Relaxed structures: WGe2 on CdTe(001)

The contact is strained to fit the semiconductor's face, in one or more orientations, and the learned potential PET-MAD chose the terminations. DFT then relaxed each cell, with the semiconductor's middle held.

A periodic cell with two interfaces (Cd14Ge28Te16W12), relaxed in r2SCAN:
70
Lattice="4.6391 4.6391 0 -4.6391 4.6391 0 -2.3433 0.2984 39.6138" pbc="T T T"
Cd -2.32 2.32 0
Cd 2.32 2.32 0
Te -2.32 4.639 1.64
Te 2.32 4.639 1.64
Cd -4.639 4.639 3.28
Cd 0 4.639 3.28
Te 0 2.319 4.92
Te 0 6.959 4.92
Cd -2.319 2.239 6.54
Cd -2.319 7.015 6.565
Te -2.321 4.609 8.092
Te 2.318 4.642 8.273
Cd -4.533 4.609 9.817
Cd -0.109 4.609 9.816
Te 0.069 2.29 11.473
Te -0.074 6.929 11.473
Ge 2.317 5.548 13.029
Ge -2.321 7.52 12.976
Ge -2.331 4.133 13.748
Ge -4.652 5.316 14.617
Ge 0 5.328 14.623
W -2.328 1.91 15.416
W -2.322 6.447 15.37
Ge 0.006 3.002 15.698
Ge -0.019 7.641 15.727
Ge 2.31 4.235 16.518
Ge -2.328 4.223 16.594
W -4.638 5.399 17.333
W -0.021 5.402 17.344
Ge -2.329 1.874 18.007
Ge -2.331 6.542 17.988
Ge -0.016 3.134 18.607
Ge -0.013 7.768 18.622
W -2.342 4.267 19.388
W 2.311 4.261 19.359
Ge -4.657 5.4 20.011
Ge -0.017 5.393 20.023
Ge -2.34 1.997 20.725
Ge -2.343 6.629 20.734
W -0.018 3.123 21.355
W -0.03 7.77 21.381
Ge -2.346 4.263 22.134
Ge 2.295 4.266 22.114
Ge -4.662 5.477 22.772
Ge -0.034 5.525 22.756
W -2.34 1.984 23.389
W -2.359 6.633 23.421
Ge -0.05 3.188 24.031
Ge -0.002 7.789 24.236
Ge 2.317 4.397 24.993
Ge -2.38 4.399 25.13
W -0.02 5.464 25.388
W -4.687 5.591 25.403
Ge -2.461 2.085 26.138
Ge -2.156 6.764 26.155
Ge 0.105 3.163 26.665
Te -4.661 4.388 28.021
Te -0.007 5.059 28.408
Cd -2.579 5.014 29.764
Cd 2.553 5.038 29.771
Te -2.326 2.679 31.426
Te -2.347 7.314 31.405
Cd -0.023 7.241 33.048
Cd -0.01 2.626 33.066
Te -4.663 4.937 34.693
Te -0.024 4.937 34.693
Cd -2.343 4.937 36.334
Cd 2.296 4.937 36.334
Te -2.343 2.618 37.974
Te -2.343 7.257 37.974

A periodic cell with two interfaces (Cd15Ge26Te16W12), relaxed in r2SCAN:
69
Lattice="4.6391 4.6391 0 -4.6391 4.6391 0 0.0267 2.3808 39.8409" pbc="T T T"
Cd -2.32 2.32 0
Cd 2.32 2.32 0
Te -2.32 4.639 1.64
Te 2.32 4.639 1.64
Cd 0 4.639 3.28
Cd 0 9.278 3.28
Te 0 2.32 4.92
Te 0 6.959 4.92
Cd -2.319 6.957 6.566
Cd 2.32 6.958 6.565
Te -2.553 4.638 8.196
Te 2.549 4.638 8.196
Cd -0.002 4.637 9.237
Te 0 2.302 11.099
Cd -2.756 4.638 11.14
Cd 2.749 4.638 11.139
Te -0.003 6.973 11.099
Ge -2.271 4.628 13.737
Ge 2.286 4.633 13.738
Ge -0.006 2.346 13.789
Ge -0.008 6.934 13.79
W 0.003 4.638 15.179
W -2.321 6.955 15.186
W 2.318 6.957 15.181
W -0.002 9.279 15.181
Ge -0.003 2.318 16.476
Ge -2.324 4.636 16.45
Ge 2.327 4.636 16.453
Ge -0.001 6.96 16.475
Ge -0.003 4.638 17.925
Ge -2.318 6.958 17.93
Ge 2.319 6.959 17.929
Ge 0.003 9.278 17.922
W 0.001 2.319 19.264
W -2.32 4.637 19.251
W 2.319 4.639 19.254
W -0.003 6.96 19.263
Ge -0.005 4.636 20.595
Ge -2.323 6.963 20.611
Ge 2.323 6.96 20.612
Ge -0.002 9.283 20.611
Ge -2.319 4.647 22.047
Ge 0.002 2.317 22.135
Ge 2.301 4.644 22.07
Ge 0.003 6.959 22.087
W -0.018 4.651 23.343
W 0.008 9.266 23.297
W -2.304 6.965 23.405
W 2.315 6.973 23.398
Ge 2.374 4.648 24.728
Ge -2.4 4.69 24.753
Ge 0.013 6.913 24.808
Ge 0.041 2.404 24.874
Ge 0.406 4.855 26.227
Ge -1.899 4.696 27.212
Te -2.305 7.03 28.334
Te 2.353 7.034 28.373
Cd 0.037 2.36 30.033
Cd 0 7.086 30.011
Te 0.061 4.725 31.624
Te 0.024 9.355 31.7
Cd -2.249 4.699 33.27
Cd 2.331 4.702 33.296
Te -2.293 7.02 34.92
Te 2.346 7.02 34.92
Cd 0.027 2.381 36.561
Cd 0.027 7.02 36.561
Te 0.027 4.7 38.201
Te 0.027 9.339 38.201
